Relaxed point defects in Hg3ZnTe4 (I-42m)

Each is one defect in a periodic cell, named by the atoms that it adds and removes. Nearby atoms may have rearranged, and its site needn't be the most stable one. Unless it was free, the lattice is the bulk crystal's, which may come from another functional.

One Te vacancy (Hg18Te23Zn6), relaxed in r2SCAN+rVV10:
47
Lattice="3.2065 -9.6195 -6.4037 -9.6195 3.2065 -6.4037 25.6521 -6.413 0" pbc="T T T"
Te 17.606 -11.278 -11.385
Te 1.682 -8.127 -11.307
Te 8.124 -8.089 -11.273
Hg -6.701 -2.93 -9.937
Hg 6.386 -9.619 -9.6
Hg 12.677 -9.597 -9.596
Hg 3.149 -6.45 -9.584
Hg 9.67 -6.425 -9.533
Te 23.939 -14.107 -8.126
Te 14.313 -11.313 -7.979
Te -1.417 -1.558 -8.049
Te 4.892 -7.941 -7.932
Te 17.709 -7.942 -7.892
Te 1.492 -4.881 -7.95
Te 7.957 -4.909 -7.905
Hg 20.696 -11.335 -7.838
Te 11.27 -7.974 -7.827
Hg 9.903 -3.251 -6.622
Zn 25.651 -12.977 -6.508
Hg 3.277 -3.24 -6.484
Hg 15.977 -9.684 -6.417
Zn 6.543 -6.548 -6.375
Zn 12.896 -6.429 -6.408
Hg 16.266 -3.494 -6.431
Zn 0.017 -0.04 -6.421
Zn -6.416 0.057 -6.376
Zn 19.034 -13.095 -6.201
Hg 9.472 -9.565 -6.225
Hg -2.858 -2.939 -6.122
Te 8.027 -1.617 -4.95
Te 24.156 -11.421 -4.864
Te 14.37 -7.972 -4.851
Te 20.774 -7.943 -4.857
Te 4.987 -4.899 -4.904
Te 11.364 -4.912 -4.874
Te 1.569 -1.563 -4.913
Te 7.666 -8.149 -4.653
Te 18.011 -4.751 -4.696
Hg 9.596 -6.587 -3.48
Hg 16.276 -6.476 -3.439
Hg -0.003 -3.211 -3.234
Hg 6.441 -3.163 -3.169
Hg 12.862 -3.181 -3.159
Hg 22.373 -6.248 -3.105
Te 23.963 -8.08 -1.573
Te 14.605 -4.805 -1.648
Te 4.745 -1.674 -1.539
